Relaxed point defects in YNb2O5N (P1)

Each is one defect in a periodic cell, named by the atoms that it adds and removes. Nearby atoms may have rearranged, and its site needn't be the most stable one. Unless it was free, the lattice is the bulk crystal's, which may come from another functional.

Y in place of one N atom (N15Nb32O80Y17, charge +5, atomic moments summing to 0.9 μB), loosely relaxed in r2SCAN:
144
Lattice="-0.1206 -11.3003 0.0096 10.4336 -5.6861 0.0119 0.0152 0.0048 14.8895" pbc="T T T"
Y 7.581 -14.39 0.046
Y 5.139 -11.396 0.043
Y 10.319 -11.41 0.036
Y 7.67 -8.727 0.045
Y 5.115 -5.767 0.016
Y 2.47 -8.747 0.097
Y 10.386 -5.774 0.088
O 9.354 -15.256 1.209
O 3.565 -12.541 1.24
O 6.817 -10.531 1.248
O 9.425 -9.616 1.209
O 1.61 -4.878 1.207
O 6.835 -4.895 1.208
O 4.215 -3.954 1.174
O 0.994 -1.906 1.241
O 6.121 -13.205 1.285
O 8.815 -12.546 1.294
O 1.55 -10.515 1.266
O 4.188 -9.624 1.253
O 0.942 -7.56 1.3
O 6.167 -7.576 1.293
O 3.604 -6.917 1.281
O 8.853 -6.916 1.283
Nb 10.004 -8.357 2.441
Nb 4.799 -2.689 2.399
Nb 9.933 -14.01 2.459
Nb 2.22 -11.781 2.516
Nb 7.437 -11.787 2.539
Nb 4.762 -8.346 2.477
Nb 7.466 -6.154 2.491
Nb 2.233 -6.127 2.506
N 8.293 -13.565 3.54
N 3.191 -2.247 3.508
O 0.594 -0.885 3.493
O 5.701 -12.193 3.563
N 3.134 -7.882 3.583
N 8.387 -7.901 3.554
O 5.757 -6.557 3.558
O 0.516 -6.504 3.552
N 8.415 -5.064 3.72
N 3.088 -10.709 3.831
N 8.353 -10.726 3.817
O 5.747 -9.356 3.808
O 0.461 -9.292 3.848
N 3.159 -5.081 3.807
O 0.557 -3.684 3.779
O 5.755 -3.725 3.76
Nb 7.342 -14.657 4.773
Nb 9.995 -5.614 4.83
Nb 2.292 -3.328 4.798
Nb 4.739 -11.178 4.918
Nb 9.982 -11.17 4.91
Nb 2.227 -8.957 4.859
Nb 7.482 -8.976 4.854
Nb 4.784 -5.562 4.909
O 8.67 -15.541 6.037
O 0.891 -10.47 6.004
O 6.188 -10.43 6.038
O 6.203 -4.781 6.008
O 0.998 -4.732 6.039
O 6.847 -13.411 6.131
O 9.45 -12.471 6.126
O 8.854 -9.753 6.098
O 3.582 -9.749 6.118
O 6.799 -7.746 6.136
O 9.429 -6.858 6.063
O 3.648 -4.11 6.103
O 1.702 -2.059 6.078
O 4.198 -12.448 6.153
O 1.593 -7.737 6.228
O 4.222 -6.795 6.201
Y 10.202 -14.47 7.039
Y 2.398 -11.606 7.316
Y 5.128 -8.641 7.323
Y 2.538 -5.818 7.291
Y 5.238 -2.955 7.299
Y -0.023 -2.87 7.275
Y 7.726 -11.586 7.364
Y 7.712 -5.967 7.363
O 8.697 -7.715 8.535
O 8.966 -13.396 8.629
O 3.555 -2.059 8.644
N 0.809 -1.069 8.641
N 6.503 -9.895 8.688
N 6.555 -4.223 8.694
N 1.417 -4.135 8.742
O 8.956 -16.057 8.836
O 3.905 -10.533 8.791
O 9.125 -10.347 8.825
O 3.969 -4.878 8.825
N 6.338 -12.752 8.918
N 1.155 -9.513 8.879
O 3.044 -7.623 8.858
N 6.171 -7.117 8.941
Nb 7.702 -14.532 9.669
Nb 7.642 -8.725 9.667
Nb 5.562 -11.319 9.785
Nb 0.114 -11.096 9.774
Nb 2.831 -9.213 9.829
Y 0.397 -7.464 9.783
Nb 5.53 -5.624 9.824
Nb 2.898 -3.338 9.779
Nb 0.098 -4.628 10.091
O 9.703 -14.692 11.034
O 1.905 -10.874 11.019
O 1.805 -5.399 11
O 7.14 -5.059 11.049
O 7.037 -10.759 11.099
O 4.51 -9.36 11.103
O 4.493 -3.702 11.059
O 9.453 -9.041 11.162
O 1.82 -2.507 11.219
O 4.478 -12.203 11.302
O 9.699 -11.959 11.302
O 7.093 -13.659 11.367
O 1.83 -8.12 11.37
O 7.074 -7.883 11.381
O 4.519 -6.522 11.369
O 9.738 -6.384 11.403
Nb 5.36 -14.011 12.374
Nb 2.859 -11.789 12.407
Nb 7.999 -11.773 12.4
Nb 5.408 -8.339 12.417
Nb 2.833 -6.233 12.386
Nb 8.046 -6.059 12.428
Nb 0.188 -2.474 12.482
Nb 0.137 -8.41 12.633
O 3.87 -13.301 13.479
O 6.516 -12.55 13.497
O 3.938 -7.634 13.544
O 1.315 -6.963 13.53
O 6.597 -6.841 13.542
O 1.438 -1.2 13.472
O 9.126 -13.231 13.572
O 3.422 -10.535 13.6
O 8.571 -10.542 13.631
O 9.179 -7.489 13.614
O 3.326 -4.931 13.581
O 8.701 -4.767 13.576
O 6.012 -3.965 13.611
O 0.711 -3.878 13.566
O 0.809 -9.722 13.696
O 5.999 -9.575 13.658
Y 2.49 -3.09 14.882

Y in place of one N atom (N15Nb32O80Y17, charge -1, atomic moments summing to 0.8 μB), loosely relaxed in r2SCAN:
144
Lattice="-0.1206 -11.3003 0.0096 10.4336 -5.6861 0.0119 0.0152 0.0048 14.8895" pbc="T T T"
Y 7.594 -14.396 0.023
Y 10.37 -11.405 0.036
Y 2.447 -8.706 0.016
Y 7.716 -8.748 0.026
O 3.626 -12.585 1.08
O 1.445 -10.381 1.149
O 9.307 -15.268 1.249
O 8.826 -12.517 1.24
O 6.827 -10.508 1.179
O 3.62 -6.935 1.223
O 8.888 -6.892 1.243
O 1.64 -4.873 1.211
O 6.835 -4.92 1.17
O 4.245 -3.965 1.184
O 0.984 -1.894 1.195
O 6.149 -13.229 1.252
O 4.133 -9.707 1.276
O 9.458 -9.597 1.267
O 6.172 -7.624 1.279
O 0.933 -7.533 1.275
Nb 2.107 -11.874 2.082
Nb 7.396 -6.229 2.44
Nb 4.774 -2.666 2.433
Nb 9.903 -13.975 2.465
Nb 7.431 -11.792 2.488
Nb 4.762 -8.424 2.513
Nb 9.986 -8.277 2.485
Nb 2.262 -6.178 2.473
N 8.235 -13.525 3.443
O 5.626 -12.141 3.365
N 3.09 -7.997 3.423
N 3.08 -2.217 3.441
N 8.299 -7.912 3.495
O 5.599 -6.601 3.502
O 0.527 -0.701 3.494
O 0.508 -6.496 3.562
N 3.173 -5.122 3.78
O 0.457 -3.692 3.823
O 5.696 -3.662 3.796
N 8.227 -10.773 3.902
O 5.737 -9.439 3.868
O 0.442 -9.251 3.875
N 7.986 -5.167 3.904
Nb 7.476 -14.702 4.782
Nb 2.264 -3.486 4.776
Nb 9.7 -16.549 4.853
Y 2.302 -11.773 4.872
Nb 9.942 -11.187 4.931
Nb 7.489 -8.931 4.876
Nb 2.206 -8.828 4.906
Nb 4.832 -5.49 4.925
Nb 5.303 -11.468 5.174
O 3.665 -9.909 5.695
O 6.533 -13.034 5.901
O 0.971 -4.78 6.048
O 0.997 -10.404 6.12
O 8.904 -9.659 6.075
O 6.804 -7.61 6.069
O 4.167 -6.798 6.08
O 9.435 -6.633 6.097
O 6.2 -4.654 6.089
O 3.633 -4.101 6.1
O 1.652 -2.09 6.141
O 9.355 -12.447 6.151
O 8.715 -15.275 6.256
O 4.021 -12.402 6.264
O 6.313 -10.228 6.284
O 1.538 -7.659 6.252
Y 5.147 -8.525 7.339
Y 10.391 -8.504 7.333
Y 5.189 -2.867 7.318
Y 10.348 -14.259 7.445
Y 2.44 -5.894 7.4
Y 7.713 -5.883 7.376
Y 7.721 -11.548 7.478
Y 2.376 -11.587 7.754
O 3.411 -7.716 8.597
O 8.638 -7.703 8.6
O 8.599 -13.371 8.657
N 5.989 -12.437 8.699
N 6.016 -6.813 8.673
O 3.511 -2.083 8.713
O 3.893 -10.378 8.818
O 9.118 -10.423 8.838
N 0.794 -6.836 8.785
O 3.884 -4.827 8.841
N 1.326 -4.063 8.774
N 6.549 -4.048 8.796
N 0.791 -1.191 8.84
O 9.035 -16.101 8.864
N 1.289 -9.748 8.867
N 6.507 -9.67 8.869
Nb 7.869 -14.65 9.782
Nb 5.47 -11.15 9.829
Nb 7.975 -8.964 9.778
Nb 2.717 -8.94 9.794
Nb 0.263 -5.482 9.818
Nb 5.499 -5.513 9.786
Nb 2.744 -3.381 9.8
Nb 0.146 -11.128 9.894
O 9.613 -14.957 11.116
O 1.87 -10.828 11.115
O 7.142 -10.833 11.097
O 4.404 -9.307 11.111
O 9.67 -9.303 11.123
O 1.947 -5.159 11.079
O 7.188 -5.178 11.064
O 4.494 -3.688 11.091
O 7.089 -13.635 11.321
O 1.91 -7.961 11.341
O 7.143 -7.969 11.333
O 1.954 -2.354 11.342
O 4.502 -12.15 11.37
O 9.752 -12.155 11.405
O 4.552 -6.527 11.358
O 9.776 -6.52 11.427
Nb 5.362 -13.996 12.336
Nb 5.426 -8.338 12.35
Nb 2.814 -11.814 12.427
Nb 8.059 -11.821 12.431
Nb 0.161 -8.292 12.363
Nb 2.867 -6.184 12.393
Nb 8.063 -6.177 12.415
Nb 0.231 -2.651 12.368
O 3.9 -13.316 13.478
O 6.573 -12.559 13.517
O 3.99 -7.627 13.529
O 1.387 -6.874 13.531
O 6.613 -6.902 13.541
O 1.432 -1.213 13.519
O 9.161 -13.292 13.553
O 3.384 -10.551 13.649
O 0.745 -9.565 13.579
O 6.017 -9.593 13.587
O 9.221 -7.617 13.559
O 3.421 -4.915 13.62
O 8.633 -4.888 13.616
O 6.043 -3.955 13.576
O 0.799 -3.926 13.604
O 8.623 -10.559 13.658
Y 10.345 -5.723 14.834
Y 2.546 -3.125 14.845
Y 5.184 -11.388 14.88
Y 5.151 -5.767 14.893

Nb in place of one O atom (N16Nb33O79Y16, charge +1), loosely relaxed in r2SCAN:
144
Lattice="-0.1206 -11.3003 0.0096 10.4336 -5.6861 0.0119 0.0152 0.0048 14.8895" pbc="T T T"
Y 10.341 -11.42 0.018
O 9.317 -15.24 1.206
O 3.605 -12.564 1.165
O 6.792 -10.524 1.218
O 1.442 -10.415 1.2
O 4.143 -9.625 1.202
O 9.421 -9.583 1.211
O 3.607 -6.886 1.236
O 1.603 -4.878 1.211
O 6.834 -4.878 1.2
O 4.214 -3.938 1.207
O 1.026 -1.875 1.218
O 6.139 -13.226 1.33
O 8.815 -12.526 1.288
O 0.923 -7.554 1.286
O 6.157 -7.571 1.27
O 8.872 -6.871 1.265
Nb 2.195 -11.79 2.255
Nb 4.704 -8.329 2.417
Nb 9.974 -8.297 2.424
Nb 9.922 -14.01 2.451
Nb 7.406 -11.799 2.499
Nb 2.222 -6.164 2.497
Nb 7.469 -6.11 2.522
Nb 4.763 -2.674 2.456
N 8.297 -13.522 3.548
O 5.627 -12.136 3.53
N 3.069 -7.904 3.477
N 8.357 -7.891 3.52
O 0.476 -6.487 3.542
O 5.736 -6.5 3.543
N 3.09 -2.223 3.525
O 0.537 -0.822 3.486
N 3.13 -10.686 3.711
N 8.249 -10.738 3.837
O 5.71 -9.286 3.829
N 3.185 -5.091 3.755
N 8.376 -5.032 3.753
O 0.452 -3.689 3.772
O 5.776 -3.649 3.795
O 0.416 -9.271 3.884
Nb 7.402 -14.603 4.835
Nb 2.216 -3.551 4.776
Nb 2.035 -12.082 4.873
Nb 9.888 -11.211 4.922
Nb 4.808 -10.994 4.864
Nb 2.214 -8.953 4.883
Nb 7.49 -8.932 4.853
Nb 9.912 -16.68 4.992
Nb 4.803 -5.517 4.956
O 3.922 -12.242 6.05
O 3.663 -9.593 6.045
O 0.988 -4.851 5.995
O 6.273 -4.763 6.034
O 8.847 -15.284 6.096
O 6.71 -13.342 6.095
O 6.211 -10.362 6.084
O 8.898 -9.669 6.054
O 6.863 -7.673 6.121
O 4.177 -6.784 6.133
O 3.691 -4.088 6.062
O 9.332 -12.417 6.198
O 1.495 -7.802 6.188
O 9.576 -6.679 6.233
O 1.729 -2.22 6.257
Y 5.196 -2.927 7.347
Y 7.602 -11.555 7.441
Y 10.368 -8.592 7.43
Y 5.166 -8.541 7.4
Y 2.428 -5.945 7.423
Y 7.718 -5.914 7.419
Y 10.246 -14.162 7.527
Y 2.494 -11.611 7.756
O 3.421 -7.699 8.628
O 8.659 -7.704 8.649
O 8.526 -13.322 8.719
N 5.895 -12.451 8.696
N 1.297 -9.781 8.74
N 6.053 -6.84 8.724
O 3.519 -2.124 8.677
O 9.057 -16.049 8.808
O 9.128 -10.425 8.797
N 6.546 -9.742 8.809
N 0.814 -6.872 8.816
O 3.897 -4.832 8.82
N 1.344 -4.13 8.767
N 6.559 -4.085 8.778
N 0.846 -1.227 8.834
O 3.897 -10.356 8.87
Nb 7.842 -14.661 9.812
Nb 0.157 -11.148 9.837
Nb 7.955 -8.983 9.79
Nb 2.662 -8.935 9.768
Nb 0.235 -5.502 9.822
Nb 5.487 -5.53 9.801
Nb 2.734 -3.391 9.8
Nb 5.467 -11.154 9.851
O 9.591 -14.967 11.104
O 1.848 -10.815 11.075
O 7.142 -10.837 11.092
O 4.373 -9.287 11.11
O 9.66 -9.322 11.1
O 1.918 -5.163 11.087
O 7.177 -5.174 11.065
O 4.465 -3.687 11.093
O 7.044 -13.638 11.33
O 1.879 -7.977 11.341
O 7.125 -7.991 11.329
O 1.947 -2.358 11.333
O 4.476 -12.154 11.38
O 9.736 -12.165 11.415
O 4.537 -6.516 11.374
O 9.771 -6.523 11.392
Nb 5.395 -8.334 12.348
Nb 5.322 -13.996 12.351
Nb 2.779 -11.808 12.406
Nb 8.039 -11.831 12.441
Nb 0.14 -8.306 12.355
Nb 2.848 -6.177 12.407
Nb 8.07 -6.181 12.408
Nb 0.212 -2.66 12.353
O 3.887 -13.285 13.515
O 6.556 -12.569 13.544
O 3.969 -7.624 13.538
O 1.372 -6.891 13.538
O 6.608 -6.906 13.529
O 1.413 -1.225 13.501
O 9.15 -13.288 13.564
O 3.343 -10.554 13.64
O 0.722 -9.581 13.58
O 5.984 -9.6 13.589
O 9.211 -7.623 13.552
O 3.407 -4.908 13.628
O 8.629 -4.901 13.618
O 6.022 -3.953 13.587
O 0.775 -3.937 13.587
O 8.586 -10.561 13.659
Y 10.368 -5.743 14.843
Y 2.504 -3.121 14.84
Y 7.589 -14.39 14.901
Y 5.146 -11.383 14.859
Y 2.423 -8.709 14.865
Y 7.671 -8.72 14.895
Y 5.172 -5.751 14.896

Nb in place of one O atom (N16Nb33O79Y16, charge +3), loosely relaxed in r2SCAN:
144
Lattice="-0.1206 -11.3003 0.0096 10.4336 -5.6861 0.0119 0.0152 0.0048 14.8895" pbc="T T T"
O 4.137 -9.589 1.135
O 9.279 -15.245 1.194
O 3.572 -12.56 1.228
O 6.755 -10.54 1.219
O 1.408 -10.393 1.184
O 9.387 -9.616 1.237
O 1.601 -4.863 1.226
O 6.813 -4.909 1.185
O 4.206 -3.931 1.234
O 8.817 -12.506 1.276
O 6.171 -7.603 1.332
O 0.935 -7.522 1.283
O 3.612 -6.89 1.276
O 8.845 -6.915 1.252
O 0.999 -1.86 1.272
O 6.129 -13.264 1.351
Nb 2.178 -11.705 2.284
Nb 9.892 -13.977 2.381
Nb 4.679 -8.393 2.443
Nb 10.002 -8.349 2.417
Nb 7.419 -6.181 2.441
Nb 7.42 -11.777 2.492
Nb 2.217 -6.153 2.471
Nb 4.78 -2.679 2.467
N 8.311 -13.509 3.549
O 5.67 -12.181 3.531
N 3.061 -7.902 3.513
N 3.275 -10.629 3.551
N 8.477 -7.816 3.611
O 0.511 -6.5 3.577
O 5.729 -6.528 3.562
N 3.078 -2.189 3.642
O 0.702 -0.786 3.61
N 8.273 -5.039 3.738
O 0.526 -3.708 3.745
N 8.252 -10.714 3.844
O 0.356 -9.305 3.804
O 5.778 -9.284 3.82
N 3.22 -5.072 3.756
O 5.771 -3.633 3.817
Nb 7.421 -14.571 4.84
Nb 4.871 -11.019 4.816
Nb 2.058 -8.93 4.806
Nb 9.862 -5.472 4.79
Nb 2.289 -3.631 4.784
Nb 9.886 -11.195 4.918
Nb 7.515 -8.874 4.883
Nb 2.346 -11.899 4.96
Nb 4.845 -5.563 4.993
O 8.972 -15.271 5.978
O 1 -4.785 5.998
O 6.303 -4.775 6.028
O 6.79 -13.337 6.127
O 4.127 -12.391 6.088
O 3.185 -10.057 6.052
O 8.896 -9.645 6.062
O 6.841 -7.635 6.132
O 4.157 -6.864 6.102
O 3.687 -4.151 6.114
O 1.737 -2.112 6.112
O 9.356 -12.372 6.219
O 6.118 -10.264 6.15
O 1.466 -7.822 6.178
O 9.552 -6.653 6.186
Y 5.216 -2.897 7.341
Y 2.425 -5.955 7.449
Y -0.012 -2.877 7.383
Y 7.586 -11.51 7.455
Y 5.159 -8.548 7.458
Y 7.718 -5.93 7.463
Y 10.21 -14.155 7.562
Y 2.62 -11.63 7.808
O 3.417 -7.687 8.614
O 8.702 -7.696 8.632
O 8.5 -13.306 8.729
N 5.884 -12.423 8.715
N 1.307 -9.787 8.716
O 3.547 -2.168 8.692
O 9.071 -16.02 8.774
O 9.127 -10.424 8.8
N 6.567 -9.725 8.831
N 0.823 -6.892 8.84
N 6.061 -6.869 8.752
N 1.338 -4.139 8.758
N 6.56 -4.103 8.779
N 0.891 -1.226 8.792
O 3.94 -10.288 8.872
O 3.877 -4.872 8.853
Nb 7.829 -14.656 9.822
Nb 0.167 -11.16 9.797
Nb 7.98 -8.956 9.792
Nb 2.633 -8.908 9.763
Nb 0.219 -5.506 9.821
Nb 5.483 -5.536 9.809
Nb 2.722 -3.413 9.813
Nb 5.481 -11.127 9.881
O 1.841 -10.812 11.05
O 9.58 -14.97 11.087
O 7.146 -10.825 11.108
O 4.348 -9.268 11.122
O 9.662 -9.327 11.103
O 7.17 -5.169 11.069
O 1.896 -5.15 11.092
O 4.452 -3.695 11.107
O 7.029 -13.636 11.339
O 1.869 -7.967 11.349
O 7.128 -7.986 11.339
O 1.944 -2.348 11.334
O 9.726 -12.164 11.419
O 4.463 -12.149 11.384
O 4.529 -6.505 11.386
O 9.771 -6.524 11.373
Nb 0.124 -8.31 12.34
Nb 5.39 -8.328 12.348
Nb 0.211 -2.658 12.349
Nb 5.304 -13.99 12.35
Nb 2.762 -11.801 12.39
Nb 8.03 -11.832 12.447
Nb 2.838 -6.163 12.405
Nb 8.067 -6.191 12.396
O 3.892 -13.256 13.539
O 9.215 -7.618 13.549
O 1.37 -6.896 13.537
O 6.614 -6.916 13.549
O 1.417 -1.23 13.519
O 9.148 -13.287 13.567
O 6.555 -12.577 13.56
O 3.32 -10.544 13.624
O 0.702 -9.589 13.566
O 5.965 -9.609 13.583
O 3.978 -7.592 13.556
O 3.378 -4.896 13.643
O 8.612 -4.904 13.611
O 5.99 -3.957 13.589
O 0.773 -3.922 13.604
O 8.583 -10.558 13.665
Y 5.105 -11.393 14.838
Y 2.412 -8.703 14.817
Y 10.35 -5.75 14.816
Y 2.5 -3.081 14.838
Y 7.564 -14.4 14.854
Y 10.359 -11.405 14.867
Y 7.661 -8.739 14.866
Y 5.135 -5.765 14.86

Nb in place of one O atom (N16Nb33O79Y16, charge +5, atomic moments summing to 1.5 μB), loosely relaxed in r2SCAN:
144
Lattice="-0.1206 -11.3003 0.0096 10.4336 -5.6861 0.0119 0.0152 0.0048 14.8895" pbc="T T T"
O 1.39 -10.362 1.12
O 9.281 -15.234 1.246
O 3.599 -12.526 1.248
O 6.761 -10.531 1.204
O 4.084 -9.65 1.248
O 9.4 -9.572 1.242
O 3.614 -6.92 1.236
O 1.603 -4.875 1.217
O 6.808 -4.881 1.177
O 4.225 -3.934 1.21
O 6.165 -13.258 1.348
O 8.827 -12.518 1.319
O 0.947 -7.571 1.317
O 6.192 -7.597 1.309
O 8.852 -6.909 1.261
O 1.049 -1.832 1.306
Nb 2.177 -11.644 2.16
Nb 4.713 -8.348 2.416
Nb 10.036 -8.326 2.433
Nb 2.181 -6.217 2.394
Nb 7.412 -6.15 2.401
Nb 4.856 -2.712 2.433
Nb 9.897 -14.012 2.484
Nb 7.396 -11.771 2.469
O 5.604 -12.112 3.527
N 3.101 -7.893 3.532
O 5.746 -6.529 3.54
N 8.358 -13.435 3.641
O 0.502 -6.558 3.565
N 3.085 -2.356 3.575
O 0.762 -0.838 3.613
N 3.039 -10.727 3.713
N 8.625 -7.653 3.723
N 3.22 -5.156 3.721
N 8.207 -4.985 3.727
O 0.476 -3.789 3.729
N 8.21 -10.645 3.799
O 5.784 -9.241 3.823
O 5.772 -3.621 3.832
O 0.396 -9.435 3.87
Nb 9.761 -5.607 4.703
Nb 4.907 -10.879 4.845
Nb 2.184 -8.957 4.81
Nb 2.204 -3.944 4.807
Nb 7.439 -14.549 4.912
Nb 2.469 -12.349 4.855
Nb 9.783 -11.28 4.854
Nb 7.592 -8.833 4.888
Nb 4.889 -5.56 4.996
O 8.952 -15.332 5.956
O 3.599 -9.683 6.025
O 8.978 -9.641 6
O 1.002 -4.979 5.967
O 6.321 -4.778 6.034
O 4.041 -12.313 6.095
O 6.261 -10.307 6.117
O 6.852 -7.65 6.132
O 4.195 -6.81 6.134
O 3.688 -4.144 6.082
O 1.641 -2.241 6.076
O 6.718 -13.355 6.172
O 9.289 -12.402 6.217
O 1.476 -7.889 6.174
O 9.536 -6.641 6.221
Y 5.156 -8.557 7.438
Y 5.181 -2.93 7.422
Y 10.209 -14.171 7.539
Y 7.577 -11.546 7.513
Y 10.376 -8.572 7.464
Y 2.448 -6.005 7.496
Y 7.72 -5.914 7.496
Y 2.551 -11.556 7.786
O 3.447 -7.682 8.643
O 8.525 -13.297 8.745
N 1.3 -9.784 8.708
O 8.678 -7.685 8.664
N 1.347 -4.161 8.742
O 3.486 -2.104 8.669
O 9.073 -16.004 8.783
N 5.864 -12.444 8.754
O 9.137 -10.402 8.787
N 6.553 -9.739 8.83
N 6.047 -6.85 8.757
O 3.908 -4.788 8.808
N 6.577 -4.097 8.785
N 0.881 -1.212 8.792
O 3.905 -10.296 8.877
N 0.838 -6.926 8.868
Nb 7.832 -14.637 9.836
Nb 0.153 -11.15 9.808
Nb 7.955 -8.965 9.805
Nb 2.612 -8.888 9.77
Nb 0.218 -5.515 9.815
Nb 5.474 -5.52 9.811
Nb 2.705 -3.375 9.797
Nb 5.448 -11.121 9.887
O 9.569 -14.967 11.099
O 1.825 -10.787 11.06
O 7.121 -10.803 11.114
O 4.329 -9.252 11.12
O 9.648 -9.329 11.106
O 7.156 -5.152 11.07
O 1.879 -5.132 11.085
O 4.427 -3.658 11.096
O 7.028 -13.617 11.349
O 7.122 -7.97 11.339
O 1.932 -2.328 11.334
O 9.713 -12.158 11.412
O 4.45 -12.128 11.406
O 1.867 -7.95 11.367
O 4.516 -6.485 11.385
O 9.766 -6.519 11.374
Nb 5.295 -13.974 12.349
Nb 0.118 -8.294 12.336
Nb 5.38 -8.312 12.334
Nb 0.204 -2.659 12.342
Nb 2.746 -11.783 12.395
Nb 8.019 -11.816 12.433
Nb 8.057 -6.178 12.378
Nb 2.821 -6.145 12.393
O 3.983 -7.566 13.549
O 9.223 -7.593 13.549
O 6.619 -6.903 13.543
O 1.419 -1.229 13.535
O 9.162 -13.252 13.58
O 3.897 -13.232 13.556
O 6.562 -12.566 13.562
O 3.314 -10.525 13.636
O 0.69 -9.576 13.56
O 5.952 -9.584 13.586
O 1.373 -6.882 13.554
O 3.374 -4.874 13.629
O 8.6 -4.884 13.603
O 0.762 -3.917 13.607
O 5.993 -3.938 13.586
O 8.576 -10.545 13.661
Y 7.604 -14.379 14.83
Y 5.111 -11.368 14.799
Y 2.421 -8.681 14.775
Y 7.684 -8.729 14.832
Y 5.132 -5.743 14.807
Y 10.312 -5.739 14.768
Y 2.502 -3.086 14.811
Y 10.324 -11.411 14.859

Nb in place of one O atom (N16Nb33O79Y16, charge +7), loosely relaxed in r2SCAN:
144
Lattice="-0.1206 -11.3003 0.0096 10.4336 -5.6861 0.0119 0.0152 0.0048 14.8895" pbc="T T T"
O 1.379 -10.333 1.126
O 6.747 -10.511 1.203
O 9.421 -9.538 1.24
O 3.617 -6.935 1.219
O 1.602 -4.857 1.21
O 6.79 -4.874 1.17
O 4.219 -3.927 1.202
O 9.278 -15.22 1.288
O 3.623 -12.508 1.255
O 8.841 -12.506 1.335
O 4.014 -9.719 1.341
O 0.95 -7.57 1.323
O 6.195 -7.61 1.299
O 8.863 -6.888 1.265
O 1.094 -1.764 1.348
O 6.194 -13.253 1.36
Nb 2.218 -11.585 2.126
Nb 7.395 -11.754 2.446
Nb 4.724 -8.348 2.394
Nb 10.063 -8.307 2.437
Nb 2.174 -6.214 2.353
Nb 7.394 -6.154 2.36
Nb 4.88 -2.713 2.404
Nb 9.902 -13.993 2.511
O 5.587 -12.078 3.537
N 3.123 -7.868 3.517
O 5.75 -6.554 3.533
O 0.519 -6.564 3.572
N 3.089 -2.397 3.556
O 0.772 -0.813 3.644
N 8.379 -13.394 3.675
N 8.653 -7.609 3.729
N 3.225 -5.18 3.709
N 8.119 -4.965 3.726
O 0.483 -3.777 3.726
N 8.188 -10.619 3.785
O 5.723 -9.258 3.843
O 5.755 -3.607 3.83
N 2.931 -10.794 3.866
O 0.394 -9.468 3.938
Nb 9.685 -5.549 4.643
Nb 2.366 -12.505 4.815
Nb 9.744 -11.314 4.841
Nb 2.237 -8.9 4.786
Nb 2.191 -4.04 4.824
Nb 7.41 -14.504 4.924
Nb 4.968 -10.886 4.919
Nb 7.632 -8.819 4.851
Nb 4.914 -5.558 4.986
O 8.927 -15.302 5.934
O 1.005 -5.069 5.947
O 3.948 -12.232 6.023
O 3.687 -9.596 5.959
O 9.021 -9.628 5.953
O 6.329 -4.766 6.036
O 6.299 -10.378 6.113
O 6.88 -7.687 6.133
O 4.22 -6.788 6.137
O 3.688 -4.133 6.066
O 1.613 -2.287 6.109
O 6.643 -13.318 6.155
O 9.261 -12.41 6.227
O 1.492 -7.918 6.193
O 9.619 -6.546 6.207
Y 10.356 -8.598 7.505
Y 5.173 -8.536 7.469
Y 2.464 -6.03 7.52
Y 7.735 -5.915 7.501
Y 5.188 -2.982 7.459
Y 10.204 -14.174 7.56
Y 7.591 -11.586 7.58
Y 2.575 -11.611 7.852
O 3.475 -7.68 8.649
N 1.304 -9.826 8.659
O 8.684 -7.685 8.666
N 1.356 -4.207 8.725
O 3.497 -2.146 8.665
O 9.084 -16.01 8.776
O 8.539 -13.298 8.776
N 5.833 -12.449 8.759
O 9.158 -10.407 8.78
N 6.574 -9.758 8.816
N 6.076 -6.857 8.771
O 3.928 -4.791 8.801
N 6.599 -4.112 8.787
N 0.897 -1.257 8.826
O 3.906 -10.274 8.857
N 0.888 -6.994 8.925
Nb 2.566 -8.866 9.747
Nb 0.149 -11.169 9.804
Nb 7.952 -8.96 9.812
Nb 0.223 -5.548 9.813
Nb 5.483 -5.528 9.817
Nb 2.689 -3.393 9.804
Nb 7.838 -14.65 9.86
Nb 5.431 -11.107 9.883
O 1.821 -10.779 11.041
O 9.575 -14.981 11.097
O 7.108 -10.794 11.113
O 9.649 -9.338 11.095
O 4.31 -9.24 11.103
O 1.866 -5.13 11.081
O 7.156 -5.142 11.078
O 4.417 -3.658 11.093
O 7.024 -13.613 11.347
O 7.118 -7.968 11.338
O 1.935 -2.33 11.339
O 9.708 -12.162 11.409
O 4.444 -12.116 11.407
O 1.866 -7.957 11.384
O 4.516 -6.48 11.387
O 9.764 -6.523 11.372
Nb 5.284 -13.97 12.339
Nb 0.112 -8.296 12.335
Nb 5.367 -8.313 12.316
Nb 0.2 -2.658 12.328
Nb 2.738 -11.77 12.387
Nb 8.012 -11.812 12.423
Nb 8.055 -6.176 12.383
Nb 2.815 -6.144 12.388
O 3.983 -7.557 13.544
O 9.229 -7.583 13.548
O 6.623 -6.904 13.543
O 1.422 -1.225 13.539
O 3.899 -13.217 13.556
O 9.167 -13.242 13.583
O 6.568 -12.566 13.564
O 3.305 -10.518 13.641
O 0.685 -9.572 13.567
O 5.939 -9.575 13.585
O 1.373 -6.88 13.558
O 3.362 -4.865 13.619
O 8.599 -4.879 13.608
O 0.755 -3.908 13.606
O 5.989 -3.927 13.582
O 8.57 -10.542 13.657
Y 2.419 -8.67 14.747
Y 7.615 -14.376 14.809
Y 5.115 -11.359 14.765
Y 10.32 -11.399 14.837
Y 7.694 -8.728 14.801
Y 5.121 -5.732 14.766
Y 10.31 -5.731 14.753
Y 2.497 -3.069 14.786
